Relaxed surfaces of Ru2Rh3 (P-3m1)

Miller indices refer to the conventional cell with roughly a = 2.7 Å, c = 10.8 Å. A slab's termination, or an adsorbate's site, needn't be the most stable one. Unless it was free, the lattice is the bulk crystal's, which may come from another functional.

A (0001) slab (3 Rh and 2 Ru atoms), relaxed in RPBE with the first atom held:
5
Lattice="2.7301 0 0 -1.3651 2.3643 0 0 0 23.1508" pbc="T T F"
Ru 1.365 0.788 11.657
Rh 0 0 7.26
Rh 0 1.576 9.484
Ru 0 1.576 13.757
Rh 1.365 0.788 15.917

A (0001) slab with N added as an adsorbate (1 N, 12 Rh and 8 Ru atoms), relaxed in RPBE with the first 12 atoms held:
21
Lattice="5.4602 0 0 -2.7301 4.7287 0 0 0 23.1508" pbc="T T F"
Rh 1.365 0.788 5.983
Rh 4.095 0.788 5.983
Rh 0 3.152 5.983
Rh 2.73 3.152 5.983
Ru 0 1.576 8.144
Ru 2.73 1.576 8.144
Ru -1.365 3.941 8.144
Ru 1.365 3.941 8.144
Ru 1.365 0.788 10.244
Ru 4.095 0.788 10.244
Ru 0 3.152 10.244
Ru 2.73 3.152 10.244
Rh -0.005 1.579 12.405
Rh 2.735 1.579 12.405
Rh -1.365 3.935 12.405
Rh 1.365 3.941 12.424
Rh -1.365 2.364 14.608
Rh 1.365 2.397 14.756
Rh 0.028 4.713 14.756
Rh 2.702 4.713 14.756
N 1.365 0.788 15.793

A (0001) slab with N added as an adsorbate (1 N, 12 Rh and 8 Ru atoms), relaxed in RPBE with the first 12 atoms held:
21
Lattice="5.4602 0 0 -2.7301 4.7287 0 0 0 23.1508" pbc="T T F"
Rh 1.365 0.788 5.983
Rh 4.095 0.788 5.983
Rh 0 3.152 5.983
Rh 2.73 3.152 5.983
Ru 0 1.576 8.144
Ru 2.73 1.576 8.144
Ru -1.365 3.941 8.144
Ru 1.365 3.941 8.144
Ru 1.365 0.788 10.244
Ru 4.095 0.788 10.244
Ru 0 3.152 10.244
Ru 2.73 3.152 10.244
Rh 0.009 1.582 12.425
Rh 2.721 1.582 12.425
Rh -1.365 3.941 12.389
Rh 1.365 3.93 12.425
Rh 1.365 2.364 14.607
Rh 2.756 0.015 14.74
Rh 5.434 0.015 14.74
Rh 4.095 2.334 14.74
N -1.365 3.941 15.77

A (0001) slab with O added as an adsorbate (1 O, 12 Rh and 8 Ru atoms), relaxed in RPBE with the first 12 atoms held:
21
Lattice="5.4602 0 0 -2.7301 4.7287 0 0 0 23.1508" pbc="T T F"
Rh 1.365 0.788 5.983
Rh 4.095 0.788 5.983
Rh 0 3.152 5.983
Rh 2.73 3.152 5.983
Ru 0 1.576 8.144
Ru 2.73 1.576 8.144
Ru -1.365 3.941 8.144
Ru 1.365 3.941 8.144
Ru 1.365 0.788 10.244
Ru 4.095 0.788 10.244
Ru 0 3.152 10.244
Ru 2.73 3.152 10.244
Rh -0.005 1.579 12.406
Rh 2.735 1.579 12.406
Rh -1.365 3.935 12.406
Rh 1.365 3.941 12.427
Rh -1.365 2.364 14.613
Rh 1.365 2.421 14.736
Rh 0.049 4.7 14.736
Rh 2.681 4.7 14.736
O 1.365 0.788 15.884

A (0001) slab with O added as an adsorbate (1 O, 12 Rh and 8 Ru atoms), relaxed in RPBE with the first 12 atoms held:
21
Lattice="5.4602 0 0 -2.7301 4.7287 0 0 0 23.1508" pbc="T T F"
Rh 1.365 0.788 5.983
Rh 4.095 0.788 5.983
Rh 0 3.152 5.983
Rh 2.73 3.152 5.983
Ru 0 1.576 8.144
Ru 2.73 1.576 8.144
Ru -1.365 3.941 8.144
Ru 1.365 3.941 8.144
Ru 1.365 0.788 10.244
Ru 4.095 0.788 10.244
Ru 0 3.152 10.244
Ru 2.73 3.152 10.244
Rh 0.003 1.578 12.418
Rh 2.727 1.578 12.418
Rh -1.365 3.941 12.39
Rh 1.365 3.937 12.418
Rh 1.365 2.364 14.602
Rh 2.777 0.027 14.727
Rh 5.413 0.027 14.727
Rh 4.095 2.31 14.727
O -1.365 3.94 15.882
